Relaxed crystal structures

TiBeSi (P-6m2), relaxed in r2SCAN:
{"group": "P-6m2", "cell": {"a": 3.663, "c": 3.256}, "sites": [["Ti", "1a", 0, 0, 0], ["Be", "1d", "1/3", "2/3", 0.5], ["Si", "1f", "2/3", "1/3", 0.5]]}

ZrTiSi (P-62m), relaxed in r2SCAN:
{"group": "P-62m", "cell": {"a": 7.029, "c": 3.701}, "sites": [["Ti", "3f", 0.2474, 0, 0], ["Zr", "3g", 0.5935, 0, 0.5], ["Si", "2c", "1/3", "2/3", 0], ["Si", "1b", 0, 0, 0.5]]}

Ti6Si2C (P-62m), relaxed in r2SCAN:
{"group": "P-62m", "cell": {"a": 6.714, "c": 3.247}, "sites": [["Ti", "3f", 0.2367, 0, 0], ["Ti", "3g", 0.6015, 0, 0.5], ["Si", "2c", "1/3", "2/3", 0], ["C", "1b", 0, 0, 0.5]]}

Ti6Si2P (P-62m), relaxed in r2SCAN:
{"group": "P-62m", "cell": {"a": 6.777, "c": 3.46}, "sites": [["Ti", "3f", 0.2542, 0, 0], ["Ti", "3g", 0.5986, 0, 0.5], ["Si", "2c", "1/3", "2/3", 0], ["P", "1b", 0, 0, 0.5]]}

Ti6Si2N (P-62m), relaxed in PBEsol:
{"group": "P-62m", "cell": {"a": 6.637, "c": 3.205}, "sites": [["Ti", "3f", 0.2372, 0, 0], ["Ti", "3g", 0.6019, 0, 0.5], ["Si", "2c", "1/3", "2/3", 0], ["N", "1b", 0, 0, 0.5]]}

HfTiSi (P-62m), relaxed in r2SCAN:
{"group": "P-62m", "cell": {"a": 6.982, "c": 3.646}, "sites": [["Ti", "3f", 0.2494, 0, 0], ["Hf", "3g", 0.5943, 0, 0.5], ["Si", "2c", "1/3", "2/3", 0], ["Si", "1b", 0, 0, 0.5]]}

Ti3SiB4 (P-6m2), relaxed in r2SCAN:
{"group": "P-6m2", "cell": {"a": 3.011, "c": 10.449}, "sites": [["Ti", "1a", 0, 0, 0], ["Ti", "2g", 0, 0, 0.3059], ["B", "2h", "1/3", "2/3", 0.1553], ["B", "2i", "2/3", "1/3", 0.1566], ["Si", "1d", "1/3", "2/3", 0.5]]}
